Relaxed crystal structures

Ti3Ni2Be7 (R-3m), relaxed in r2SCAN:
{"group": "R-3m", "cell": {"a": 4.505, "c": 21.862}, "sites": [["Ti", "3a", 0, 0, 0], ["Ti", "6c", 0, 0, 0.1462], ["Be", "3b", 0, 0, 0.5], ["Ni", "6c", 0, 0, 0.3338], ["Be", "18h", 0.5005, 0.4995, 0.082]]}

TiNiBe2 (R-3m), relaxed in r2SCAN:
{"group": "R-3m", "cell": {"a": 4.533, "c": 21.78}, "sites": [["Ti", "3a", 0, 0, 0], ["Ti", "6c", 0, 0, 0.1454], ["Ni", "3b", 0, 0, 0.5], ["Ni", "6c", 0, 0, 0.3321], ["Be", "18h", 0.4973, 0.5027, 0.0819]]}

TiNi2Be (R-3m), relaxed in r2SCAN:
{"group": "R-3m", "cell": {"a": 4.746, "c": 20.704}, "sites": [["Ti", "3a", 0, 0, 0], ["Ti", "6c", 0, 0, 0.1375], ["Be", "3b", 0, 0, 0.5], ["Be", "6c", 0, 0, 0.3333], ["Ni", "18h", 0.501, 0.499, 0.0829]]}

Ti3Ni7Be2 (R-3m), relaxed in r2SCAN:
{"group": "R-3m", "cell": {"a": 4.721, "c": 21.45}, "sites": [["Ti", "3a", 0, 0, 0], ["Ti", "6c", 0, 0, 0.1356], ["Ni", "3b", 0, 0, 0.5], ["Be", "6c", 0, 0, 0.3346], ["Ni", "18h", 0.502, 0.498, 0.0793]]}

Ti3Ni4Be5 (C2/m), relaxed in r2SCAN:
{"group": "C2/m", "cell": {"a": 7.766, "b": 4.727, "c": 7.546, "beta": 110.06}, "sites": [["Ti", "2a", 0, 0, 0], ["Ti", "4i", 0.1379, 0, 0.4174], ["Be", "2d", 0.5, 0, 0.5], ["Be", "4i", 0.3383, 0, -0.0008], ["Be", "4i", 0.5824, 0, 0.2472], ["Ni", "8j", 0.3307, 0.251, 0.2456]]}

Ti5Ni2Be11 (R-3m), relaxed in r2SCAN:
{"group": "R-3m", "cell": {"a": 4.526, "c": 32.583}, "sites": [["Ti", "3a", 0, 0, 0], ["Ti", "6c", 0, 0, 0.0923], ["Ti", "6c", 0, 0, 0.4571], ["Ni", "6c", 0, 0, 0.2239], ["Be", "6c", 0, 0, 0.3337], ["Be", "9d", 0.5, 0, 0.5], ["Be", "18h", 0.5001, 0.4999, 0.0528]]}

Ti3Ni7B2 (R-3m), relaxed in r2SCAN:
{"group": "R-3m", "cell": {"a": 4.777, "c": 20.279}, "sites": [["Ti", "3a", 0, 0, 0], ["Ti", "6c", 0, 0, 0.142], ["Ni", "3b", 0, 0, 0.5], ["B", "6c", 0, 0, 0.3334], ["Ni", "18h", 0.5006, 0.4994, 0.071]]}

Ti3Ni7B2 (R-3m), no spin, relaxed in r2SCAN:
{"group": "R-3m", "cell": {"a": 4.757, "c": 20.311}, "sites": [["Ti", "3a", 0, 0, 0], ["Ti", "6c", 0, 0, 0.1399], ["Ni", "3b", 0, 0, 0.5], ["B", "6c", 0, 0, 0.3335], ["Ni", "18h", 0.5011, 0.4989, 0.0719]]}
